Relaxed point defects in Sr2MgGe2O7 (P-421m)

Each is one defect in a periodic cell, named by the atoms that it adds and removes. Nearby atoms may have rearranged, and its site needn't be the most stable one. Unless it was free, the lattice is the bulk crystal's, which may come from another functional.

Mg in place of one O atom (Ge8Mg5O27Sr8, charge -4), loosely relaxed in r2SCAN:
48
Lattice="0 8.1752 -5.3183 8.1752 0 -5.3183 -8.1752 0 -5.3183" pbc="T T T"
Mg -0.063 8.016 -13.363
O 3.461 7.138 -12.215
O -0.783 6.838 -11.86
O -2.685 4.701 -11.794
O 0.009 4.119 -11.67
Ge -1.202 5.308 -11.041
Ge 1.192 3.011 -10.822
Mg -4.084 4.03 -10.596
Ge 2.589 6.961 -10.596
Mg 4.171 4.162 -10.524
Ge -5.315 6.999 -10.242
O -3.192 2.646 -9.562
O -7.012 7.178 -9.552
O -1.428 0.382 -9.498
O -4.619 5.519 -9.501
O 3.431 5.635 -9.512
O -1.137 5.255 -9.297
O 6.829 5.257 -9.214
O 1.119 3.126 -9.091
O 1.276 7.835 -8.954
Sr 1.28 5.578 -8.058
Sr -2.685 6.985 -8.134
Sr -1.338 2.955 -8.01
Sr 5.011 6.749 -7.952
Sr -5.503 1.289 -7.875
Sr 3.122 1.526 -7.912
Sr -6.41 5.301 -7.84
O -3.263 0.862 -6.882
O 5.51 1.2 -6.716
O 2.804 6.854 -6.664
O -0.719 6.662 -6.55
O -2.635 4.703 -6.516
O -7.483 1.502 -6.267
O -5.482 3.484 -6.304
O 2.656 3.248 -6.24
O 0.152 4.136 -6.249
Ge -1.166 5.196 -5.634
Ge -2.355 1.644 -5.482
Mg -0.034 8.088 -5.537
Ge 1.117 2.663 -5.39
Mg 0.109 0.071 -5.11
Ge 5.26 1.057 -4.989
O 3.884 0.088 -4.427
O -4.338 0.104 -4.329
O -1.575 0.511 -4.221
O -3.401 2.654 -4.168
O 1.292 3.243 -3.655
Sr -1.28 2.744 -2.829

Mg in place of one O atom (Ge8Mg5O27Sr8, charge +3, atomic moments summing to 0.7 μB), loosely relaxed in r2SCAN:
48
Lattice="0 8.1752 -5.3183 8.1752 0 -5.3183 -8.1752 0 -5.3183" pbc="T T T"
Mg 0.088 8.14 -15.748
Sr -2.502 6.917 -13.294
Sr 1.326 5.415 -13.216
O 2.808 7.078 -11.917
O -2.653 4.858 -11.749
O -0.512 6.605 -11.706
O -0.123 3.892 -11.573
Ge 1.143 2.778 -10.969
Ge -1.165 5.204 -10.844
Mg 0.094 8.136 -10.758
Mg 4.087 4.123 -10.545
Ge -5.217 6.918 -10.291
Ge 2.879 7.05 -10.179
O -3.308 2.653 -9.608
O -3.965 8.062 -9.644
O -1.449 0.585 -9.513
O -4.723 5.442 -9.438
O 3.435 5.572 -9.387
O -6.619 7.515 -9.397
O 1.365 7.543 -9.293
O 1.097 2.699 -9.23
O 7.209 5.416 -9.226
O -1.097 5.194 -9.103
Sr 1.37 5.013 -8.17
Sr 6.627 3.054 -8.088
Sr -5.087 1.791 -8.011
Sr -1.273 2.643 -8.002
Sr 2.774 1.273 -7.89
Sr -2.97 6.63 -7.866
O 5.328 1.053 -6.834
O -2.805 1.023 -6.715
O -7.394 1.23 -6.518
O -0.511 6.841 -6.531
O 0.676 1.476 -6.421
O 2.638 3.44 -6.424
O -5.576 3.501 -6.34
O 0.008 4.096 -6.306
O -2.628 4.843 -6.286
Ge -1.074 5.353 -5.643
Ge 1.177 2.929 -5.549
Mg 4.117 4.083 -5.357
Ge 5.304 1.132 -5.096
Ge -2.796 1.09 -4.971
O 4.064 0.077 -4.258
O -3.414 2.575 -4.253
O -1.271 0.617 -4.107
O 1.134 2.947 -3.805
Mg 0.007 0.032 -2.628

Mg in place of one O atom (Ge8Mg5O27Sr8, charge -1, atomic moments summing to 0.4 μB), loosely relaxed in r2SCAN:
48
Lattice="0 8.1752 -5.3183 8.1752 0 -5.3183 -8.1752 0 -5.3183" pbc="T T T"
Sr -2.869 6.84 -13.079
O 3.007 7.073 -12.091
O -2.736 4.839 -11.589
O -0.643 6.723 -11.623
O -0.062 4.036 -11.511
Ge 1.159 2.862 -10.875
Ge -1.208 5.248 -10.811
Mg -4.262 4.183 -10.571
Mg 4.095 4.076 -10.522
Ge 2.956 6.992 -10.354
Ge -5.218 7.185 -10.29
O 4.238 8.091 -9.66
O -1.271 0.763 -9.553
O -3.531 2.652 -9.581
O -4.801 5.674 -9.451
O 1.507 7.545 -9.52
O -6.79 7.713 -9.534
O 3.385 5.521 -9.45
O 1.141 2.589 -9.125
O -1.151 5.123 -9.07
O 7.063 5.303 -9.079
Mg 0.361 0.826 -8.381
Sr -6.811 5.426 -7.961
Sr 3.355 1.692 -7.936
Sr 1.305 5.387 -7.888
Sr -2.684 6.903 -7.936
Sr -1.887 3 -7.782
O -3.412 1.133 -6.941
O 5.428 1.159 -6.702
O 2.786 7.025 -6.705
O -7.511 1.475 -6.535
O 2.561 3.534 -6.462
O -0.569 6.561 -6.436
O -5.567 3.51 -6.314
O -2.689 4.843 -6.3
O -0.084 3.898 -6.247
Ge 1.183 2.648 -5.556
Mg 0.003 8.133 -5.609
Ge -1.126 5.161 -5.496
Ge -2.51 1.259 -5.277
Mg -0.06 0.047 -5.146
Ge 5.328 1.194 -4.973
O -3.944 0.11 -4.409
O -3.266 2.659 -4.197
O -1.343 0.385 -3.758
O 1.262 3.219 -3.823
Sr -1.144 2.646 -2.815
Sr 2.653 1.338 -2.72

Mg in place of one O atom (Ge8Mg5O27Sr8, charge -3, atomic moments summing to 0.4 μB), loosely relaxed in r2SCAN:
48
Lattice="0 8.1752 -5.3183 8.1752 0 -5.3183 -8.1752 0 -5.3183" pbc="T T T"
Mg -0.356 7.438 -13.623
O 3.45 7.123 -12.241
O -2.666 4.675 -11.807
O -0.852 6.846 -11.794
O 0.054 4.167 -11.671
Ge -1.208 5.282 -11.019
Ge 1.199 3.016 -10.83
Ge 2.568 6.975 -10.604
Mg 4.163 4.163 -10.469
Ge -5.292 7.015 -10.235
O -1.366 0.481 -9.54
O -3.23 2.629 -9.534
O -4.583 5.525 -9.533
O 3.348 5.62 -9.5
O -6.96 7.238 -9.53
O -1.141 5.227 -9.277
O 6.993 5.677 -9.158
O 1.092 3.023 -9.098
O 1.322 7.831 -9.039
Sr 1.23 5.565 -8.069
Sr -2.668 6.995 -8.12
Sr -1.339 2.877 -7.984
Sr -5.48 1.319 -7.925
Sr 3.105 1.482 -7.908
Sr 4.844 6.727 -7.866
Sr -6.276 5.242 -7.83
O -3.25 0.852 -6.884
O 5.474 1.199 -6.715
O -0.669 6.74 -6.577
O 2.708 6.875 -6.647
O -7.485 1.558 -6.365
O -2.607 4.784 -6.369
O 2.654 3.265 -6.267
O -5.451 3.461 -6.283
O 0.129 4.192 -6.178
Ge -1.122 5.337 -5.585
Mg 0.048 8.162 -5.57
Ge 1.11 2.686 -5.452
Ge -2.403 1.643 -5.434
Mg 4.107 4.01 -5.298
Mg 0.075 0.008 -5.16
Ge 5.269 1.06 -4.986
O 3.933 0.036 -4.43
O -4.287 0.119 -4.357
O -1.534 0.534 -4.202
O -3.388 2.681 -4.093
O 1.234 3.198 -3.701
Sr -1.232 2.656 -2.762

Mg in place of one Ge atom (Ge7Mg5O28Sr8, charge -1, atomic moments summing to 0.8 μB), loosely relaxed in r2SCAN:
48
Lattice="0 8.1752 -5.3183 8.1752 0 -5.3183 -8.1752 0 -5.3183" pbc="T T T"
O 2.933 7.019 -12.272
O -2.641 4.763 -11.755
O -0.661 6.743 -11.756
O 0.001 4.088 -11.612
Ge 1.189 2.913 -10.912
Ge -1.173 5.278 -10.915
Ge -5.283 6.978 -10.377
Mg 2.949 7.042 -10.357
O -4.114 8.149 -9.658
O -4.786 5.494 -9.565
O -6.768 7.473 -9.563
O -1.357 0.754 -9.505
O -3.311 2.736 -9.514
O 3.511 5.453 -9.449
O 1.361 7.596 -9.441
O 1.16 2.95 -9.168
O -1.134 5.249 -9.171
O 7.035 5.169 -9.165
Sr -6.864 5.395 -8.059
Sr 1.4 5.489 -8.138
Sr -1.325 2.758 -7.985
Sr 5.366 6.797 -8.006
Sr 2.759 1.343 -7.925
Sr -2.742 6.843 -7.927
O -2.967 1.119 -6.795
O 2.939 7.027 -6.797
O 5.255 1.161 -6.749
O -7.506 1.445 -6.43
O 0.559 1.486 -6.43
O 2.703 3.286 -6.366
O -5.521 3.423 -6.435
O -2.599 4.643 -6.434
O -0.799 6.786 -6.367
O 0.131 4.215 -6.311
Ge 1.168 2.918 -5.586
Ge -1.167 5.251 -5.587
Mg -0.021 0.007 -5.294
Mg 8.16 0.022 -5.324
Mg -4.078 4.065 -5.297
Mg 4.116 4.074 -5.328
Ge -2.937 1.148 -5.06
Ge 5.298 1.207 -4.988
O 4.158 0.08 -4.28
O -1.485 0.636 -4.196
O -3.449 2.602 -4.198
O 1.085 2.945 -3.845
Sr 2.7 1.271 -2.684
Sr -1.37 2.719 -2.689

Ge in place of one O atom (Ge9Mg4O27Sr8, charge +2), loosely relaxed in r2SCAN:
48
Lattice="0 8.1752 -5.3183 8.1752 0 -5.3183 -8.1752 0 -5.3183" pbc="T T T"
Sr 1.336 5.456 -13.285
Sr -2.823 6.697 -13.103
O 2.944 7.214 -12.069
O -0.624 6.709 -11.661
O -2.618 4.689 -11.599
O 0.144 4.1 -11.415
Ge 1.191 2.742 -10.894
Ge -1.132 5.238 -10.808
Mg -4.224 4.204 -10.561
Mg 4.079 4.115 -10.502
Ge 2.942 7.035 -10.329
Ge -5.303 7.172 -10.307
O -1.221 0.779 -9.584
O -3.567 2.59 -9.608
O -6.951 7.643 -9.649
O 4.313 8.038 -9.627
O 3.283 5.519 -9.481
O -4.777 5.724 -9.453
O 1.532 7.654 -9.465
O 1.099 2.359 -9.134
O -1.146 5.215 -9.067
O 7.041 5.298 -9.097
Ge 0.345 0.716 -8.437
Sr -1.868 3.124 -7.901
Sr 1.298 5.454 -7.878
Sr -2.77 6.863 -7.922
Sr 3.335 1.763 -7.717
O -2.93 1.145 -6.785
O 5.553 1.056 -6.717
O 2.88 7.129 -6.72
O -7.571 1.465 -6.631
O -0.6 6.513 -6.507
O 2.504 3.642 -6.399
O -2.743 4.859 -6.327
O -5.417 3.17 -6.198
O -0.218 3.788 -6.185
Mg -0.135 8.146 -5.763
Ge 1.171 2.711 -5.49
Ge -1.176 5.16 -5.516
Mg 0.073 0.031 -5.28
Ge -2.887 1.223 -5.044
Ge 5.333 1.156 -4.995
O -4.197 0.209 -4.273
O -1.436 0.632 -4.235
O -3.249 2.719 -4.144
O 1.275 3.216 -3.764
Sr -1.116 2.786 -2.761
Sr 2.742 1.344 -2.691

Ge in place of one O atom (Ge9Mg4O27Sr8, charge +4), loosely relaxed in r2SCAN:
48
Lattice="0 8.1752 -5.3183 8.1752 0 -5.3183 -8.1752 0 -5.3183" pbc="T T T"
O 2.871 6.952 -12.083
O -2.535 4.613 -11.72
O -0.929 6.85 -11.615
O 0.194 4.285 -11.517
Ge 1.203 2.944 -10.829
Ge -1.15 5.293 -10.831
Mg 4.055 4.177 -10.677
Mg 0.084 8.141 -10.672
Mg 0.089 0.065 -10.597
Mg -4.021 4.176 -10.602
Ge -5.195 7.067 -10.399
Ge 2.817 6.906 -10.341
O -1.56 0.473 -9.683
O -3.587 2.533 -9.691
O 3.966 8.069 -9.603
O 3.342 5.452 -9.479
O -4.632 5.65 -9.511
O 1.357 7.416 -9.48
O -6.613 7.624 -9.507
O 1.06 2.865 -9.089
O -1.223 5.144 -9.092
Sr -1.425 2.666 -8.312
Sr 2.717 1.212 -8.034
Sr 1.319 5.403 -8.036
Sr -6.774 5.48 -8.049
Sr -2.868 6.805 -8.04
Sr 5.287 6.745 -7.876
Sr 6.7 2.616 -7.422
O -2.956 1.137 -6.999
O 5.045 0.95 -6.854
O 2.982 7.075 -6.807
O -7.655 1.555 -6.393
O 2.542 3.806 -6.38
O -0.281 6.634 -6.385
O 1.044 1.327 -6.338
O -5.418 3.171 -6.301
O -2.75 5.123 -6.348
Ge 1.466 2.784 -5.544
Ge -1.304 5.565 -5.543
Ge -2.864 1.224 -5.292
Ge 5.086 0.994 -5.1
Ge -0.984 3.105 -4.989
O -1.193 1.206 -4.529
O -2.88 2.898 -4.534
O -3.952 0.139 -4.432
O 0.815 2.996 -3.913
O -1.086 4.898 -3.92
Sr 2.648 1.204 -2.557

Ge in place of one O atom (Ge9Mg4O27Sr8, charge -2), loosely relaxed in r2SCAN:
48
Lattice="0 8.1752 -5.3183 8.1752 0 -5.3183 -8.1752 0 -5.3183" pbc="T T T"
Sr -2.779 6.868 -13.252
O 2.81 6.907 -12.066
O -2.556 4.62 -11.785
O 0.182 4.264 -11.607
O -0.826 6.887 -11.636
Ge 1.23 2.929 -10.945
Ge -1.149 5.316 -10.945
Mg 4.121 4.144 -10.512
Ge -5.134 7.13 -10.406
Ge 2.733 6.824 -10.324
O -1.593 0.484 -9.751
O -3.604 2.493 -9.755
O -4.599 5.64 -9.588
O -6.627 7.66 -9.59
O 3.934 8.012 -9.637
O 3.104 5.336 -9.437
O 1.257 7.211 -9.421
O 1.03 2.819 -9.211
O -1.26 5.121 -9.211
O 7.248 5.643 -8.998
Sr -1.403 2.688 -8.71
Sr -6.761 5.51 -8.152
Sr 2.781 1.385 -7.963
Sr -2.703 6.872 -7.969
Sr -5.403 1.3 -7.945
Sr 1.213 5.304 -7.873
O 5.102 1.012 -6.913
O -3.074 1.01 -6.843
O 2.944 7.031 -6.823
O -7.648 1.527 -6.471
O 2.504 3.648 -6.448
O -0.447 6.591 -6.447
O -5.371 3.239 -6.315
Ge -0.952 3.132 -6.01
O 1.569 1.131 -5.805
O -2.964 5.65 -5.816
Ge 1.249 2.847 -5.402
Mg 4.046 4.12 -5.393
Ge -1.249 5.333 -5.407
Mg 0.028 8.132 -5.394
Mg 0.06 0.037 -5.19
Ge 5.039 0.949 -5.184
Ge -2.735 1.355 -5.119
O -3.981 0.116 -4.392
O -1.438 0.595 -4.09
O -3.487 2.655 -4.087
O 1.558 3.169 -3.675
Sr -1.32 2.769 -2.714

Ge in place of one O atom (Ge9Mg4O27Sr8, charge +3, atomic moments summing to 0.7 μB), loosely relaxed in r2SCAN:
48
Lattice="0 8.1752 -5.3183 8.1752 0 -5.3183 -8.1752 0 -5.3183" pbc="T T T"
Sr 1.342 5.479 -13.223
Sr -2.831 6.672 -13.1
O 2.958 7.266 -12.099
O -0.635 6.654 -11.692
O -2.623 4.64 -11.625
O 0.137 4.07 -11.417
Ge 1.209 2.732 -10.901
Ge -1.147 5.191 -10.823
Mg -4.19 4.2 -10.551
Mg 0 8.094 -10.586
Mg 4.059 4.12 -10.495
Ge 2.966 7.071 -10.361
Ge -5.324 7.164 -10.293
O -3.577 2.575 -9.613
O -6.955 7.664 -9.594
O 4.351 8.02 -9.63
O -1.193 0.793 -9.547
O 3.247 5.546 -9.512
O -4.824 5.694 -9.46
O 1.557 7.753 -9.534
O 1.134 2.373 -9.132
O -1.157 5.224 -9.082
O 7.065 5.266 -9.086
Ge 0.367 0.771 -8.428
Sr -5.395 1.304 -7.967
Sr -1.917 3.137 -7.9
Sr 1.272 5.512 -7.943
Sr -2.768 6.862 -7.923
Sr 3.382 1.726 -7.735
O -2.94 1.131 -6.803
O 5.589 1.041 -6.701
O 2.837 7.117 -6.707
O -7.549 1.443 -6.622
O -0.591 6.508 -6.495
O 2.522 3.62 -6.407
O -2.751 4.864 -6.314
O -5.417 3.19 -6.227
O -0.228 3.797 -6.197
Mg -0.123 8.14 -5.738
Ge 1.177 2.919 -5.455
Ge -1.202 5.183 -5.498
Ge -2.897 1.224 -5.065
Ge 5.361 1.151 -4.981
O -4.18 0.181 -4.286
O -1.429 0.663 -4.259
O -3.264 2.711 -4.154
O 1.261 3.164 -3.729
Sr -1.147 2.764 -2.724

Ge in place of one O atom (Ge9Mg4O27Sr8, charge -1, atomic moments summing to 0.6 μB), loosely relaxed in r2SCAN:
48
Lattice="0 8.1752 -5.3183 8.1752 0 -5.3183 -8.1752 0 -5.3183" pbc="T T T"
Sr -2.803 6.825 -13.252
O 2.806 6.904 -12.074
O -2.548 4.607 -11.775
O 0.178 4.261 -11.578
O -0.856 6.864 -11.603
Ge 1.202 2.922 -10.903
Ge -1.157 5.29 -10.902
Mg 4.105 4.164 -10.55
Ge -5.162 7.101 -10.401
Ge 2.749 6.84 -10.332
O -1.587 0.501 -9.743
O -3.587 2.499 -9.748
O -4.609 5.629 -9.576
O -6.638 7.65 -9.578
O 3.946 8.025 -9.647
O 3.14 5.36 -9.435
O 1.282 7.25 -9.418
O 0.987 2.803 -9.168
O -1.276 5.078 -9.166
O 7.223 5.603 -9.011
Sr -1.469 2.623 -8.58
Sr -6.781 5.49 -8.129
Sr 2.787 1.371 -7.978
Sr -2.716 6.878 -7.982
Sr 6.83 2.745 -7.945
Sr 1.245 5.337 -7.893
O -3.045 1.039 -6.887
O 5.112 1.022 -6.922
O 2.947 7.031 -6.817
O -7.662 1.535 -6.461
O 2.557 3.655 -6.481
O -0.44 6.643 -6.479
O -5.395 3.209 -6.283
O 1.56 1.138 -5.867
Ge -0.916 3.169 -5.91
O -2.957 5.643 -5.875
Ge 1.332 2.853 -5.433
Mg 4.072 4.122 -5.381
Ge -1.244 5.416 -5.435
Mg 0.03 8.157 -5.381
Mg 0.08 0.023 -5.227
Ge 5.05 0.96 -5.189
Ge -2.796 1.293 -5.153
O -3.994 0.101 -4.405
O -1.41 0.686 -4.18
O -3.395 2.683 -4.179
O 1.518 3.142 -3.691
Sr 2.728 1.275 -2.625

Ge in place of one Mg atom (Ge9Mg3O28Sr8, charge +2), loosely relaxed in r2SCAN:
48
Lattice="0 8.1752 -5.3183 8.1752 0 -5.3183 -8.1752 0 -5.3183" pbc="T T T"
Sr 1.302 5.383 -13.268
Sr -2.749 6.779 -13.156
O 2.947 7.123 -12.171
O -0.505 6.624 -11.718
O -0.099 3.904 -11.578
O -2.676 4.834 -11.614
Ge 1.179 2.883 -10.855
Ge -1.136 5.22 -10.845
Mg -0.001 8.171 -10.637
Mg -4.09 4.083 -10.54
Ge -5.291 6.993 -10.42
Ge 2.95 7.036 -10.429
O 3.338 5.498 -9.658
O 4.265 8.075 -9.695
O -1.286 0.697 -9.636
O -6.894 7.47 -9.634
O 1.545 7.666 -9.555
O -3.335 2.603 -9.512
O -4.844 5.565 -9.514
O 1.134 2.868 -9.128
O -1.048 5.222 -9.102
O 7.04 5.299 -9.127
Sr 1.389 5.425 -8.117
Sr -2.791 6.869 -8.011
Sr -1.304 2.784 -7.949
Sr 2.744 1.384 -7.844
O -2.949 1.042 -6.855
O 5.299 1.13 -6.83
O 2.868 7.037 -6.829
O 0.504 1.543 -6.399
O -5.57 3.333 -6.444
O -2.607 4.839 -6.445
O -7.476 1.28 -6.323
O 2.673 3.329 -6.296
O 0.097 4.264 -6.261
O -0.703 6.888 -6.321
Ge 1.133 2.948 -5.526
Ge -1.18 5.284 -5.536
Mg -4.087 4.085 -5.417
Ge -0.001 8.172 -5.319
Ge -2.952 1.129 -5.112
Ge 5.286 1.176 -5.102
O -4.269 0.095 -4.379
O -3.332 2.671 -4.345
O -1.548 0.498 -4.237
O 1.049 2.945 -3.783
Sr -1.391 2.742 -2.798
Sr 2.785 1.299 -2.685

One Sr vacancy (Ge16Mg8O56Sr15, charge -2), relaxed in r2SCAN:
95
Lattice="-8.1752 -8.1752 0 8.1752 -8.1752 0 0 -8.1752 10.6365" pbc="T T T"
Ge -5.274 -9.361 0.213
Ge 2.916 -9.347 0.322
Ge -2.93 -7.017 0.262
Ge 5.285 -6.978 0.262
O -4.793 -10.845 1.036
O -6.759 -8.879 1.036
O -4.109 -8.195 0.965
O 4.121 -8.138 0.967
O -1.413 -15.652 1.085
O -3.387 -13.675 1.085
O 3.642 -10.753 1.06
O 1.508 -8.627 1.06
O -1.456 -7.517 1.093
O -3.429 -5.542 1.092
O 1.075 -13.713 1.408
O -1.452 -11.188 1.408
O 1.107 -5.203 1.462
O -1.116 -2.981 1.461
Sr -1.242 -13.504 2.612
Sr -6.84 -10.926 2.562
Sr -1.353 -5.437 2.609
Sr 2.7 -15.02 2.705
Sr -2.758 -9.562 2.705
Sr 5.388 -9.526 2.666
Sr 2.735 -6.873 2.667
O -5.221 -9.308 3.814
O 3.157 -9.103 3.815
O -2.896 -15.159 3.855
O -2.918 -7.005 3.851
O -0.656 -17.77 4.193
O 0.482 -14.8 4.219
O -5.509 -12.918 4.195
O -2.539 -11.782 4.22
O 5.557 -11.611 4.211
O 0.649 -6.704 4.211
O 0.027 -4.06 4.312
O 2.787 -13.318 4.423
O 0.236 -12.026 4.372
O -1.058 -9.476 4.426
Ge 7.023 -11.068 5.032
Ge 1.193 -5.239 5.033
Ge 1.165 -13.394 5.067
Ge -1.132 -11.1 5.068
Mg -0.032 -16.309 5.3
Mg -4.048 -12.294 5.302
Mg 4.117 -12.291 5.309
Mg -0.031 -8.145 5.308
Ge 2.928 -9.332 5.503
Ge 2.934 -17.503 5.56
Ge -2.923 -15.186 5.589
Ge 5.292 -15.145 5.592
O -4.095 -16.357 6.328
O 4.106 -16.331 6.287
O 3.395 -10.829 6.332
O 1.432 -8.865 6.333
O 1.45 -16.991 6.373
O -4.729 -10.812 6.373
O -1.467 -15.721 6.456
O -3.457 -13.73 6.457
O 4.823 -13.675 6.462
O -1.414 -7.438 6.462
O -1.085 -19.27 6.775
O 1.073 -13.406 6.824
O -7.009 -13.347 6.776
O -1.143 -11.193 6.824
Sr 1.335 -10.928 7.841
Sr -1.339 -13.601 7.94
Sr 1.371 -19.064 7.955
Sr -2.724 -17.681 7.984
Sr -5.419 -14.986 7.983
Sr 2.735 -15.005 8.017
Sr 6.843 -13.592 7.951
Sr -2.742 -9.528 8.015
O -5.22 -17.482 9.108
O 5.232 -15.206 9.149
O 2.947 -17.491 9.184
O -2.974 -15.236 9.156
O -2.644 -19.794 9.41
O -7.531 -14.905 9.41
O -0.675 -17.791 9.539
O 0.596 -14.871 9.505
O 2.672 -12.974 9.535
O -5.528 -12.935 9.538
O -2.608 -11.668 9.503
O -0.713 -9.591 9.535
O 0.058 -12.205 9.636
O 0.019 -20.419 9.681
Ge 1.165 -21.655 10.341
Ge -1.218 -19.274 10.342
Ge 1.175 -13.431 10.357
Ge -1.168 -11.088 10.356
Mg -0.002 -24.479 10.598
Mg -4.041 -20.439 10.599
Mg 0.006 -16.343 10.635
Mg -4.08 -12.256 10.635
